Relaxed crystal structures

TiNi27Si26 (Pm-3m), relaxed in r2SCAN:
{"group": "Pm-3m", "cell": {"a": 8.418}, "sites": [["Ti", "1a", 0, 0, 0], ["Ni", "1b", 0.5, 0.5, 0.5], ["Ni", "6f", 0.1689, 0.5, 0.5], ["Ni", "8g", 0.1788, 0.1788, 0.1788], ["Ni", "12j", 0.5, 0.1623, 0.1623], ["Si", "6e", 0.3195, 0, 0], ["Si", "8g", 0.3351, 0.3351, 0.3351], ["Si", "12i", 0, 0.3359, 0.3359]]}

Ni27CdSi26 (Pm-3m), relaxed in r2SCAN:
{"group": "Pm-3m", "cell": {"a": 8.424}, "sites": [["Cd", "1a", 0, 0, 0], ["Ni", "1b", 0.5, 0.5, 0.5], ["Ni", "6f", 0.1667, 0.5, 0.5], ["Ni", "8g", 0.1786, 0.1786, 0.1786], ["Ni", "12j", 0.5, 0.1667, 0.1667], ["Si", "6e", 0.3335, 0, 0], ["Si", "8g", 0.3359, 0.3359, 0.3359], ["Si", "12i", 0, 0.3345, 0.3345]]}

Ni27ZnSi26 (Pm-3m), relaxed in r2SCAN:
{"group": "Pm-3m", "cell": {"a": 8.39}, "sites": [["Ni", "1a", 0, 0, 0], ["Ni", "6e", 0.3338, 0, 0], ["Ni", "8g", 0.3271, 0.3271, 0.3271], ["Ni", "12i", 0, 0.3347, 0.3347], ["Zn", "1b", 0.5, 0.5, 0.5], ["Si", "6f", 0.1717, 0.5, 0.5], ["Si", "8g", 0.1659, 0.1659, 0.1659], ["Si", "12j", 0.5, 0.1665, 0.1665]]}

CrNi27Si26 (Pm-3m), relaxed in r2SCAN:
{"group": "Pm-3m", "cell": {"a": 8.398}, "sites": [["Cr", "1a", 0, 0, 0], ["Ni", "1b", 0.5, 0.5, 0.5], ["Ni", "6f", 0.1675, 0.5, 0.5], ["Ni", "8g", 0.1783, 0.1783, 0.1783], ["Ni", "12j", 0.5, 0.1634, 0.1634], ["Si", "6e", 0.3201, 0, 0], ["Si", "8g", 0.3352, 0.3352, 0.3352], ["Si", "12i", 0, 0.335, 0.335]]}

CrNi27Si26 (Pm-3m), relaxed in PBEsol:
{"group": "Pm-3m", "cell": {"a": 8.412}, "sites": [["Cr", "1a", 0, 0, 0], ["Ni", "1b", 0.5, 0.5, 0.5], ["Ni", "6f", 0.1686, 0.5, 0.5], ["Ni", "8g", 0.1827, 0.1827, 0.1827], ["Ni", "12j", 0.5, 0.1604, 0.1604], ["Si", "6e", 0.3067, 0, 0], ["Si", "8g", 0.3359, 0.3359, 0.3359], ["Si", "12i", 0, 0.3357, 0.3357]]}

CrNi27Si26 (Pm-3m), no spin, relaxed in r2SCAN:
{"group": "Pm-3m", "cell": {"a": 8.397}, "sites": [["Cr", "1a", 0, 0, 0], ["Ni", "1b", 0.5, 0.5, 0.5], ["Ni", "6f", 0.1696, 0.5, 0.5], ["Ni", "8g", 0.184, 0.184, 0.184], ["Ni", "12j", 0.5, 0.1604, 0.1604], ["Si", "6e", 0.3036, 0, 0], ["Si", "8g", 0.3364, 0.3364, 0.3364], ["Si", "12i", 0, 0.3362, 0.3362]]}

YNi27Si26 (Pm-3m), relaxed in r2SCAN:
{"group": "Pm-3m", "cell": {"a": 8.487}, "sites": [["Y", "1a", 0, 0, 0], ["Ni", "1b", 0.5, 0.5, 0.5], ["Ni", "6f", 0.1678, 0.5, 0.5], ["Ni", "8g", 0.1862, 0.1862, 0.1862], ["Ni", "12j", 0.5, 0.1655, 0.1655], ["Si", "6e", 0.3337, 0, 0], ["Si", "8g", 0.3382, 0.3382, 0.3382], ["Si", "12i", 0, 0.3353, 0.3353]]}

Ni27GeSi26 (Pm-3m), relaxed in r2SCAN:
{"group": "Pm-3m", "cell": {"a": 8.414}, "sites": [["Ni", "1a", 0, 0, 0], ["Ni", "6e", 0.3328, 0, 0], ["Ni", "8g", 0.3271, 0.3271, 0.3271], ["Ni", "12i", 0, 0.3319, 0.3319], ["Ge", "1b", 0.5, 0.5, 0.5], ["Si", "6f", 0.1643, 0.5, 0.5], ["Si", "8g", 0.1654, 0.1654, 0.1654], ["Si", "12j", 0.5, 0.1659, 0.1659]]}

Ni27AlSi26 (Pm-3m), relaxed in r2SCAN:
{"group": "Pm-3m", "cell": {"a": 8.396}, "sites": [["Ni", "1a", 0, 0, 0], ["Ni", "6e", 0.3338, 0, 0], ["Ni", "8g", 0.3295, 0.3295, 0.3295], ["Ni", "12i", 0, 0.3348, 0.3348], ["Al", "1b", 0.5, 0.5, 0.5], ["Si", "6f", 0.1707, 0.5, 0.5], ["Si", "8g", 0.1662, 0.1662, 0.1662], ["Si", "12j", 0.5, 0.1663, 0.1663]]}

VNi27Si26 (Pm-3m), relaxed in r2SCAN:
{"group": "Pm-3m", "cell": {"a": 8.406}, "sites": [["V", "1a", 0, 0, 0], ["Ni", "1b", 0.5, 0.5, 0.5], ["Ni", "6f", 0.1687, 0.5, 0.5], ["Ni", "8g", 0.1809, 0.1809, 0.1809], ["Ni", "12j", 0.5, 0.1624, 0.1624], ["Si", "6e", 0.3165, 0, 0], ["Si", "8g", 0.3358, 0.3358, 0.3358], ["Si", "12i", 0, 0.3357, 0.3357]]}

Ni27GaSi26 (Pm-3m), relaxed in r2SCAN:
{"group": "Pm-3m", "cell": {"a": 8.401}, "sites": [["Ni", "1a", 0, 0, 0], ["Ni", "6e", 0.3333, 0, 0], ["Ni", "8g", 0.3287, 0.3287, 0.3287], ["Ni", "12i", 0, 0.3335, 0.3335], ["Ga", "1b", 0.5, 0.5, 0.5], ["Si", "6f", 0.1679, 0.5, 0.5], ["Si", "8g", 0.1659, 0.1659, 0.1659], ["Si", "12j", 0.5, 0.1663, 0.1663]]}

ScNi27Si26 (Pm-3m), relaxed in r2SCAN:
{"group": "Pm-3m", "cell": {"a": 8.434}, "sites": [["Sc", "1a", 0, 0, 0], ["Ni", "1b", 0.5, 0.5, 0.5], ["Ni", "6f", 0.1678, 0.5, 0.5], ["Ni", "8g", 0.1782, 0.1782, 0.1782], ["Ni", "12j", 0.5, 0.1644, 0.1644], ["Si", "6e", 0.3284, 0, 0], ["Si", "8g", 0.3356, 0.3356, 0.3356], ["Si", "12i", 0, 0.3353, 0.3353]]}

CaNi27Si26 (Pm-3m), relaxed in r2SCAN:
{"group": "Pm-3m", "cell": {"a": 8.457}, "sites": [["Ca", "1a", 0, 0, 0], ["Ni", "1b", 0.5, 0.5, 0.5], ["Ni", "6f", 0.1671, 0.5, 0.5], ["Ni", "8g", 0.1819, 0.1819, 0.1819], ["Ni", "12j", 0.5, 0.1671, 0.1671], ["Si", "6e", 0.3362, 0, 0], ["Si", "8g", 0.3372, 0.3372, 0.3372], ["Si", "12i", 0, 0.3349, 0.3349]]}

MgNi27Si26 (Pm-3m), relaxed in r2SCAN:
{"group": "Pm-3m", "cell": {"a": 8.404}, "sites": [["Mg", "1a", 0, 0, 0], ["Ni", "1b", 0.5, 0.5, 0.5], ["Ni", "6f", 0.1662, 0.5, 0.5], ["Ni", "8g", 0.1751, 0.1751, 0.1751], ["Ni", "12j", 0.5, 0.1651, 0.1651], ["Si", "6e", 0.3287, 0, 0], ["Si", "8g", 0.3348, 0.3348, 0.3348], ["Si", "12i", 0, 0.334, 0.334]]}

VNi27Si26 (Pm-3m), no spin, relaxed in r2SCAN:
{"group": "Pm-3m", "cell": {"a": 8.408}, "sites": [["V", "1a", 0, 0, 0], ["Ni", "1b", 0.5, 0.5, 0.5], ["Ni", "6f", 0.1697, 0.5, 0.5], ["Ni", "8g", 0.1831, 0.1831, 0.1831], ["Ni", "12j", 0.5, 0.1608, 0.1608], ["Si", "6e", 0.3089, 0, 0], ["Si", "8g", 0.3363, 0.3363, 0.3363], ["Si", "12i", 0, 0.3362, 0.3362]]}
